Relaxed structures from a DFT study of interstitial C at the Σ5 (310)[001] symmetric tilt grain boundary in fluorite NiSi2

They can include metastable forms and reference structures, such as a clean host or a free molecule. Learned potentials proposed many of the starting structures, and made any amorphous part.

A slab (CNi56Si112), relaxed in r2SCAN with the first 26 atoms held:
169
Lattice="5.3861 8.5162 0 -5.3861 8.5162 0 0 0 37.64" pbc="T T F"
Ni -0.23 6.217 18.13
Ni -0.23 14.733 18.13
Si -4.056 10.479 18.212
Si 1.33 10.479 18.212
Si -1.439 10.577 18.234
Si 3.947 10.577 18.234
Si -1.525 4.531 19.101
Si -1.525 13.046 19.101
Si 1.354 4.805 19.171
Ni -2.628 8.946 19.198
Ni 2.758 8.946 19.198
Si 1.354 13.321 19.171
Ni -4.043 7.02 19.839
Si -1.496 6.996 19.829
Ni 1.343 7.019 19.839
Si 3.89 6.996 19.829
Si 0.082 2.97 19.974
Si 0.082 11.487 19.974
Ni -2.606 5.163 21.07
Ni 2.78 5.162 21.07
Si -3.947 8.991 21.174
Si 1.439 8.991 21.174
Si -1.452 9.127 21.224
Si 3.934 9.127 21.224
Ni 0.034 2.175 22.011
Ni 0.034 10.691 22.011
Si 2.556 4.206 6.507
Si 2.554 12.724 6.508
Si 1.259 2.43 7.277
Si 1.26 10.945 7.277
Si -0.975 3.219 7.65
Si -0.973 11.735 7.651
Si 0.85 4.912 8.059
Si 0.851 13.43 8.06
Ni -0.114 0.994 8.221
Ni -0.114 9.51 8.221
Si -4.033 7.877 8.911
Si -1.598 7.87 8.908
Si 1.353 7.877 8.911
Si 3.788 7.87 8.908
Ni -2.832 12.037 9.003
Ni 2.553 12.037 9.004
Ni -0.075 6.218 9.738
Ni -0.075 14.734 9.739
Si -4.156 10.373 9.834
Si -1.477 10.365 9.805
Si 1.23 10.373 9.834
Si 3.909 10.364 9.805
Si -1.467 4.524 10.548
Si -1.467 13.04 10.548
Si 1.225 4.481 10.594
Si 1.225 12.998 10.595
Ni -2.823 8.768 10.791
Ni 2.563 8.767 10.791
Si -4.187 7.05 11.441
Si -1.448 7.042 11.4
Si 1.199 7.049 11.441
Si 3.938 7.042 11.4
Ni -0.121 2.786 11.505
Ni -0.121 11.302 11.505
Ni -2.819 5.378 12.317
Ni 2.567 5.378 12.316
Si -4.18 9.616 12.386
Si -1.467 9.633 12.374
Si 1.206 9.616 12.386
Si 3.919 9.633 12.374
Si -1.483 3.671 13.128
Si 1.234 3.668 13.149
Si -1.483 12.187 13.128
Si 1.234 12.185 13.149
Ni -0.151 7.903 13.173
Ni -0.151 16.419 13.174
Si -1.508 6.242 14.02
Si 1.222 6.241 14.003
Si 3.878 6.241 14.02
Si 1.222 14.757 14.004
Ni -2.815 10.506 14.057
Ni 2.571 10.506 14.057
Ni -0.133 4.533 14.799
Ni -0.132 13.049 14.8
Si -4.182 8.795 14.866
Si -1.473 8.792 14.881
Si 1.204 8.795 14.866
Si 3.913 8.792 14.881
Si -1.454 2.858 15.702
Si 1.209 2.863 15.706
Ni -2.866 7.132 15.729
Ni 2.521 7.132 15.728
Si -1.454 11.373 15.702
Si 1.209 11.379 15.707
Ni -0.097 1.147 16.545
Si -1.499 5.408 16.482
Si 1.181 5.404 16.519
Ni -0.098 9.663 16.544
Si -1.499 13.924 16.483
Si 1.181 13.92 16.519
Ni -2.831 12.258 17.336
Ni 2.556 12.258 17.336
Si -1.476 7.993 17.392
Si 3.91 7.993 17.391
Si -4.136 7.939 17.601
Si 1.25 7.938 17.601
Si -4.003 6.656 22.085
Si 1.383 6.66 22.086
Si -1.308 6.679 22.174
Si 4.083 6.674 22.178
Si -1.341 3.993 22.698
Si 1.426 4 22.712
Si -1.332 12.507 22.701
Si 1.429 12.514 22.701
Ni -2.65 8.305 23.076
Ni 2.75 8.315 23.073
Ni 0.033 5.709 23.707
Si 1.383 10.021 23.74
Ni 0.052 14.215 23.704
Si -4.003 10.015 23.756
Si -1.296 10.022 23.756
Si 4.103 10.024 23.784
Ni -2.642 11.721 24.549
Si 1.367 7.41 24.631
Ni 2.727 11.731 24.556
Si -4.013 7.397 24.651
Si -1.298 7.414 24.68
Si 4.124 7.428 24.664
Si -1.303 4.862 25.402
Si 1.397 4.859 25.367
Ni 0.045 9.135 25.439
Si -1.291 13.377 25.39
Si 1.373 13.374 25.411
Ni 0.081 0.609 25.486
Si -1.295 2.325 26.249
Si 1.442 2.304 26.283
Ni -2.687 6.536 26.336
Ni 2.738 6.542 26.259
Si -1.313 10.818 26.253
Si 1.402 10.834 26.27
Ni 0.08 3.983 27.051
Si -1.32 8.265 27.123
Si 1.437 8.291 27.093
Si 4.083 8.252 27.139
Ni 0.023 12.5 27.105
Si -4.002 8.256 27.216
Si -1.245 5.679 27.939
Ni 2.771 9.968 27.88
Si 1.419 5.649 27.953
Ni -2.615 9.948 27.985
Si -1.334 14.225 27.958
Si 1.348 14.175 28.038
Ni 0.082 7.392 28.628
Si -1.277 3.139 28.842
Si 1.429 3.175 28.847
Si -1.32 11.662 28.83
Si 1.506 11.669 28.847
Ni -0.023 15.879 28.794
Ni -2.545 4.87 29.559
Ni 2.749 4.857 29.654
Si -1.174 9.032 29.715
Si 1.507 8.971 29.733
Si 4.091 9.15 29.686
Si -4.005 9.025 29.77
Ni 0.091 2.233 30.318
Si 1.185 6.4 30.443
Ni 3.191 7.266 30.443
Ni 0.105 10.787 30.35
Si -3.938 6.462 30.488
Si -1.172 6.483 30.468
C -0.926 12.417 30.531
Si -0.722 14.151 30.99
Ni -2.561 8.087 31.144

A slab (CNi56Si112), relaxed in r2SCAN with the first 26 atoms held:
169
Lattice="5.3861 8.5162 0 -5.3861 8.5162 0 0 0 37.64" pbc="T T F"
Ni -0.23 6.217 18.13
Ni -0.23 14.733 18.13
Si -4.056 10.479 18.212
Si 1.33 10.479 18.212
Si -1.439 10.577 18.234
Si 3.947 10.577 18.234
Si -1.525 4.531 19.101
Si -1.525 13.046 19.101
Si 1.354 4.805 19.171
Ni -2.628 8.946 19.198
Ni 2.758 8.946 19.198
Si 1.354 13.321 19.171
Ni -4.043 7.02 19.839
Si -1.496 6.996 19.829
Ni 1.343 7.019 19.839
Si 3.89 6.996 19.829
Si 0.082 2.97 19.974
Si 0.082 11.487 19.974
Ni -2.606 5.163 21.07
Ni 2.78 5.162 21.07
Si -3.947 8.991 21.174
Si 1.439 8.991 21.174
Si -1.452 9.127 21.224
Si 3.934 9.127 21.224
Ni 0.034 2.175 22.011
Ni 0.034 10.691 22.011
Si -2.579 12.684 6.435
Si 2.29 12.749 6.438
Si 1.279 10.845 7.291
Si 1.069 3.057 7.511
Si -1.224 3.488 7.622
Si -0.935 11.593 7.635
C 0.041 4.708 7.937
Si 1.652 5.516 8.075
Si 0.698 13.374 8.075
Ni -0.136 1.277 8.181
Ni -0.093 9.402 8.233
Si 1.433 7.809 8.806
Si -1.621 7.838 8.896
Si -4.081 8.012 8.857
Si 3.92 8.002 8.866
Ni 2.412 12.032 9.027
Ni -2.672 12.167 9.083
Ni -0.147 6.046 9.705
Ni -0.06 14.823 9.725
Si -1.426 10.367 9.81
Si 3.846 10.409 9.808
Si -4.1 10.461 9.795
Si 1.181 10.357 9.865
Si -1.538 4.461 10.568
Si 1.26 4.473 10.648
Si -1.394 13.107 10.642
Si 1.18 13.05 10.617
Ni 2.525 8.702 10.724
Ni -2.814 8.808 10.762
Si -1.456 7.025 11.353
Si 1.159 6.991 11.398
Si 3.94 7.049 11.407
Si -4.17 7.092 11.433
Ni -0.138 2.77 11.479
Ni -0.11 11.32 11.549
Ni -2.83 5.389 12.32
Si 3.9 9.605 12.332
Ni 2.571 5.385 12.36
Si -4.176 9.623 12.376
Si 1.214 9.602 12.365
Si -1.476 9.652 12.375
Si -1.483 3.677 13.123
Si 1.22 3.664 13.144
Ni -0.161 7.901 13.136
Si -1.487 12.184 13.163
Si 1.244 12.191 13.172
Ni -0.149 16.425 13.165
Si -1.507 6.245 14.013
Si 1.213 6.254 14.013
Si 3.882 6.253 14.035
Ni 2.585 10.496 14.033
Si 1.217 14.763 14.006
Ni -2.829 10.506 14.064
Ni -0.136 4.535 14.799
Si 1.2 8.793 14.846
Ni -0.13 13.054 14.815
Si -4.188 8.795 14.865
Si -1.474 8.79 14.867
Si 3.921 8.794 14.88
Si -1.453 2.852 15.699
Si 1.205 2.866 15.714
Ni -2.865 7.134 15.725
Ni 2.518 7.143 15.735
Si -1.459 11.375 15.706
Si 1.217 11.374 15.697
Si -1.501 5.408 16.482
Si 1.18 5.407 16.518
Ni -0.097 9.662 16.533
Si -1.504 13.928 16.487
Si 1.186 13.922 16.525
Ni -0.096 1.145 16.551
Ni -2.832 12.26 17.34
Ni 2.558 12.252 17.333
Si -1.475 7.994 17.388
Si 3.909 7.994 17.394
Si -4.135 7.938 17.601
Si 1.249 7.942 17.605
Si -4.003 6.657 22.083
Si 1.383 6.656 22.082
Si -1.302 6.675 22.176
Si 4.083 6.675 22.176
Si -1.335 3.992 22.71
Si 1.429 3.997 22.71
Si -1.335 12.508 22.71
Si 1.429 12.513 22.71
Ni -2.645 8.307 23.074
Ni 2.74 8.307 23.074
Ni 0.05 5.702 23.704
Si -4.003 10.021 23.745
Si 1.383 10.021 23.746
Ni 0.05 14.219 23.704
Si -1.296 10.025 23.768
Si 4.09 10.025 23.768
Si -4.014 7.4 24.64
Si 1.373 7.4 24.641
Ni -2.651 11.719 24.56
Ni 2.735 11.72 24.56
Si -1.278 7.413 24.668
Si 4.108 7.413 24.668
Ni 0.054 0.623 25.442
Si 1.382 4.849 25.398
Si -1.29 4.852 25.393
Ni 0.054 9.139 25.443
Si -1.29 13.368 25.392
Si 1.382 13.366 25.398
Si -1.313 2.314 26.279
Si 1.408 2.314 26.28
Ni -2.649 6.516 26.29
Ni 2.737 6.516 26.29
Si -1.313 10.83 26.279
Si 1.408 10.831 26.28
Ni 0.044 3.988 27.087
Si -3.963 8.265 27.103
Si -1.329 8.265 27.104
Si 1.424 8.264 27.103
Si 4.057 8.265 27.103
Ni 0.044 12.505 27.087
Ni -2.643 9.941 27.924
Ni 2.743 9.941 27.924
Si -1.293 5.669 27.983
Si 1.383 5.668 27.983
Si -1.293 14.185 27.983
Si 1.383 14.185 27.982
Ni 0.045 7.409 28.638
Ni 0.045 15.926 28.638
Si -1.333 3.155 28.884
Si 1.426 3.152 28.878
Si -1.333 11.671 28.884
Si 1.426 11.668 28.878
Ni -2.649 4.889 29.619
Ni 2.737 4.889 29.619
Si -3.997 9.032 29.714
Si -1.296 9.034 29.72
Si 1.389 9.032 29.714
Si 4.09 9.034 29.721
Ni 0.049 2.181 30.316
Ni 0.049 10.697 30.316
Si -1.157 6.487 30.468
Si 1.247 6.485 30.469
Si -1.157 15.003 30.468
Si 1.247 15.001 30.468
Ni -2.648 7.996 31.139
Ni 2.738 7.996 31.139

A slab (CNi56Si112), relaxed in r2SCAN with the first 26 atoms held:
169
Lattice="5.3861 8.5162 0 -5.3861 8.5162 0 0 0 37.64" pbc="T T F"
Ni -0.23 6.217 18.13
Ni -0.23 14.733 18.13
Si -4.056 10.479 18.212
Si 1.33 10.479 18.212
Si -1.439 10.577 18.234
Si 3.947 10.577 18.234
Si -1.525 4.531 19.101
Si -1.525 13.046 19.101
Si 1.354 4.805 19.171
Ni -2.628 8.946 19.198
Ni 2.758 8.946 19.198
Si 1.354 13.321 19.171
Ni -4.043 7.02 19.839
Si -1.496 6.996 19.829
Ni 1.343 7.019 19.839
Si 3.89 6.996 19.829
Si 0.082 2.97 19.974
Si 0.082 11.487 19.974
Ni -2.606 5.163 21.07
Ni 2.78 5.162 21.07
Si -3.947 8.991 21.174
Si 1.439 8.991 21.174
Si -1.452 9.127 21.224
Si 3.934 9.127 21.224
Ni 0.034 2.175 22.011
Ni 0.034 10.691 22.011
Si 2.423 12.814 6.486
Si 1.37 10.824 7.152
Si -1.782 10.985 7.238
Si 3.719 10.951 7.318
Si 1.2 2.645 7.431
Si -1.955 13.275 7.489
C -0.667 14.508 7.82
Si 1.161 4.98 7.951
Si 1.163 14.188 8.015
Ni -0.165 9.533 8.091
Ni -0.155 1.025 8.246
Si 3.998 7.645 8.277
Si 1.49 7.918 8.843
Si -4.017 7.922 8.861
Si -1.515 7.891 8.9
Ni 2.427 12.182 8.933
Ni -2.782 11.997 9.229
Ni -0.006 6.206 9.617
Si 1.183 10.431 9.73
Si -1.427 10.335 9.823
Si 3.839 10.502 9.808
Si -4.201 10.382 9.883
Ni -0.198 14.737 9.865
Si -1.465 4.541 10.441
Si 1.203 4.51 10.624
Si 1.169 13.023 10.595
Ni -2.824 8.697 10.735
Si -1.469 13.01 10.703
Ni 2.505 8.855 10.754
Si -1.398 6.998 11.35
Si 1.211 7.077 11.373
Si 3.862 7.12 11.445
Ni -0.156 2.83 11.517
Si -4.221 7.042 11.472
Ni -0.119 11.27 11.534
Ni -2.802 5.364 12.278
Si -4.186 9.619 12.347
Si 3.897 9.643 12.344
Ni 2.527 5.413 12.368
Si -1.481 9.602 12.351
Si 1.2 9.622 12.405
Si -1.496 3.678 13.147
Ni -0.155 7.883 13.15
Si -1.499 12.197 13.137
Si 1.245 12.176 13.135
Si 1.208 3.69 13.158
Ni -0.153 16.453 13.193
Si -1.507 6.226 14.003
Si 1.197 6.244 14.039
Si 3.877 6.267 14.017
Ni -2.825 10.506 14.027
Si 1.228 14.768 13.981
Ni 2.577 10.5 14.072
Ni -0.149 4.525 14.829
Ni -0.125 13.064 14.776
Si -4.184 8.806 14.874
Si -1.477 8.793 14.863
Si 1.196 8.789 14.851
Si 3.917 8.801 14.897
Si -1.462 2.852 15.717
Si 1.21 2.858 15.7
Ni -2.863 7.13 15.714
Ni 2.522 7.138 15.735
Si -1.456 11.377 15.686
Si 1.208 11.386 15.704
Si -1.509 5.408 16.49
Si 1.181 5.406 16.524
Ni -0.102 9.667 16.533
Si -1.494 13.925 16.474
Si 1.18 13.924 16.514
Ni -0.092 1.15 16.56
Ni -2.825 12.255 17.328
Ni 2.547 12.259 17.345
Si -1.476 7.994 17.384
Si 3.911 7.994 17.394
Si -4.135 7.936 17.596
Si 1.247 7.942 17.603
Si -4.002 6.657 22.083
Si 1.383 6.657 22.083
Si -1.302 6.675 22.177
Si 4.084 6.674 22.176
Si -1.335 3.992 22.711
Si 1.429 3.997 22.711
Si -1.335 12.508 22.709
Si 1.429 12.513 22.709
Ni -2.645 8.308 23.073
Ni 2.742 8.307 23.074
Ni 0.05 5.703 23.706
Si -4.002 10.022 23.745
Si 1.383 10.021 23.745
Ni 0.05 14.219 23.704
Si -1.295 10.025 23.769
Si 4.09 10.025 23.768
Si -4.013 7.4 24.64
Si 1.373 7.4 24.641
Ni -2.651 11.72 24.561
Ni 2.735 11.72 24.561
Si -1.278 7.413 24.668
Si 4.109 7.413 24.668
Ni 0.055 0.624 25.442
Si -1.29 4.852 25.393
Si 1.383 4.85 25.399
Ni 0.054 9.139 25.443
Si -1.289 13.368 25.393
Si 1.382 13.366 25.398
Si -1.313 2.314 26.279
Si 1.408 2.315 26.28
Ni -2.649 6.516 26.29
Ni 2.738 6.517 26.29
Si -1.313 10.83 26.28
Si 1.408 10.831 26.28
Ni 0.044 3.989 27.087
Si -3.962 8.265 27.103
Si -1.328 8.265 27.104
Si 1.424 8.265 27.103
Si 4.058 8.266 27.103
Ni 0.045 12.505 27.087
Ni -2.642 9.941 27.925
Ni 2.744 9.942 27.924
Si -1.293 5.67 27.983
Si 1.384 5.669 27.983
Si -1.292 14.186 27.983
Si 1.383 14.185 27.983
Ni 0.045 7.41 28.639
Ni 0.045 15.927 28.638
Si -1.333 3.156 28.885
Si 1.427 3.153 28.879
Si -1.333 11.671 28.885
Si 1.427 11.669 28.879
Ni -2.649 4.89 29.62
Ni 2.738 4.89 29.619
Si -3.996 9.033 29.715
Si -1.295 9.034 29.721
Si 1.39 9.033 29.714
Si 4.091 9.035 29.721
Ni 0.049 2.182 30.317
Ni 0.049 10.698 30.317
Si -1.155 6.488 30.468
Si 1.249 6.486 30.469
Si -1.157 15.004 30.468
Si 1.246 15.002 30.469
Ni -2.648 7.995 31.14
Ni 2.738 7.998 31.14

A slab (CNi56Si112), relaxed in r2SCAN with the first 26 atoms held:
169
Lattice="5.3861 8.5162 0 -5.3861 8.5162 0 0 0 37.64" pbc="T T F"
Ni -0.23 6.217 18.13
Ni -0.23 14.733 18.13
Si -4.056 10.479 18.212
Si 1.33 10.479 18.212
Si -1.439 10.577 18.234
Si 3.947 10.577 18.234
Si -1.525 4.531 19.101
Si -1.525 13.046 19.101
Si 1.354 4.805 19.171
Ni -2.628 8.946 19.198
Ni 2.758 8.946 19.198
Si 1.354 13.321 19.171
Ni -4.043 7.02 19.839
Si -1.496 6.996 19.829
Ni 1.343 7.019 19.839
Si 3.89 6.996 19.829
Si 0.082 2.97 19.974
Si 0.082 11.487 19.974
Ni -2.606 5.163 21.07
Ni 2.78 5.162 21.07
Si -3.947 8.991 21.174
Si 1.439 8.991 21.174
Si -1.452 9.127 21.224
Si 3.934 9.127 21.224
Ni 0.034 2.175 22.011
Ni 0.034 10.691 22.011
Si 2.463 4.06 6.479
Si 2.494 12.877 6.548
Si 1.473 10.843 7.135
Si 1.006 2.54 7.36
Si -1.415 2.594 7.38
Si -0.984 11.768 7.606
C 2.47 7.113 8.094
Si 0.786 13.394 8.106
Si 1.563 5.561 8.152
Ni -0.138 9.664 8.172
Ni -0.111 0.894 8.291
Si -1.55 7.917 8.847
Si -3.994 7.839 8.906
Si 3.892 7.758 8.97
Si 1.141 7.976 8.981
Ni 2.542 12.043 8.988
Ni -2.854 12.115 9.009
Ni -0.146 6.223 9.741
Si -4.158 10.416 9.81
Si -1.492 10.432 9.789
Si 1.225 10.416 9.822
Si 3.891 10.379 9.809
Ni 0.008 14.724 9.829
Si -1.472 4.514 10.526
Si -1.454 13.045 10.546
Si 1.175 4.518 10.575
Si 1.258 12.978 10.616
Ni -2.8 8.805 10.758
Ni 2.544 8.765 10.761
Si 1.178 7.039 11.449
Si 3.933 7.035 11.423
Si -1.465 7.053 11.409
Ni -0.135 2.789 11.495
Si -4.136 7.088 11.481
Ni -0.116 11.303 11.513
Ni -2.807 5.373 12.332
Ni 2.56 5.375 12.316
Si -4.183 9.625 12.365
Si -1.457 9.637 12.363
Si 1.207 9.616 12.387
Si 3.91 9.629 12.358
Si -1.477 3.674 13.127
Si 1.23 3.67 13.135
Si -1.489 12.189 13.129
Ni -0.154 7.904 13.177
Si 1.237 12.187 13.156
Ni -0.15 16.435 13.18
Si -1.497 6.238 14.024
Si 1.222 6.239 14.008
Si 3.879 6.241 14.015
Ni -2.816 10.5 14.043
Si 1.219 14.759 14.003
Ni 2.575 10.507 14.052
Ni -0.125 4.528 14.799
Ni -0.136 13.05 14.797
Si -4.18 8.801 14.87
Si -1.474 8.794 14.879
Si 1.203 8.799 14.869
Si 3.917 8.799 14.886
Si -1.453 2.857 15.702
Si 1.216 2.861 15.701
Ni -2.863 7.128 15.721
Ni 2.524 7.132 15.723
Si -1.459 11.374 15.699
Si 1.21 11.38 15.703
Ni -0.093 1.15 16.55
Si -1.495 5.405 16.48
Si 1.183 5.404 16.521
Ni -0.099 9.666 16.543
Si -1.498 13.922 16.482
Si 1.18 13.919 16.52
Ni -2.829 12.256 17.336
Ni 2.556 12.256 17.335
Si -1.476 7.993 17.392
Si 3.912 7.994 17.39
Si -4.136 7.938 17.599
Si 1.249 7.938 17.598
Si -4.004 6.657 22.082
Si 1.383 6.657 22.082
Si -1.305 6.675 22.177
Si 4.082 6.675 22.177
Si -1.335 3.992 22.709
Si 1.429 3.997 22.708
Si -1.336 12.507 22.709
Si 1.429 12.514 22.709
Ni -2.647 8.308 23.074
Ni 2.74 8.308 23.073
Ni 0.049 5.704 23.704
Si -4.004 10.021 23.745
Si 1.382 10.021 23.745
Ni 0.049 14.219 23.704
Si -1.296 10.025 23.768
Si 4.09 10.025 23.768
Si -4.014 7.4 24.64
Si 1.372 7.4 24.64
Ni -2.652 11.72 24.56
Ni 2.734 11.72 24.56
Si -1.279 7.413 24.668
Si 4.107 7.413 24.668
Ni 0.053 0.623 25.442
Si 1.381 4.85 25.397
Si -1.29 4.852 25.392
Ni 0.053 9.139 25.442
Si -1.291 13.368 25.392
Si 1.382 13.366 25.397
Si -1.314 2.314 26.279
Si 1.407 2.315 26.279
Ni -2.65 6.516 26.289
Ni 2.736 6.516 26.289
Si -1.314 10.83 26.279
Si 1.407 10.831 26.279
Ni 0.043 3.989 27.086
Si -3.963 8.265 27.102
Si -1.329 8.265 27.103
Si 1.422 8.265 27.102
Si 4.056 8.265 27.103
Ni 0.043 12.505 27.086
Ni -2.644 9.941 27.923
Ni 2.742 9.941 27.923
Si -1.294 5.669 27.982
Si 1.382 5.669 27.982
Si -1.294 14.185 27.982
Si 1.382 14.185 27.982
Ni 0.044 7.41 28.638
Ni 0.044 15.926 28.637
Si -1.334 3.155 28.883
Si 1.425 3.152 28.877
Si -1.334 11.671 28.883
Si 1.425 11.668 28.877
Ni -2.65 4.89 29.618
Ni 2.736 4.89 29.618
Si -3.997 9.032 29.714
Si -1.297 9.034 29.72
Si 1.389 9.032 29.714
Si 4.089 9.034 29.72
Ni 0.048 2.181 30.315
Ni 0.048 10.697 30.315
Si -1.157 6.487 30.467
Si 1.246 6.485 30.468
Si -1.158 15.003 30.467
Si 1.246 15.001 30.468
Ni -2.649 7.996 31.139
Ni 2.737 7.996 31.139
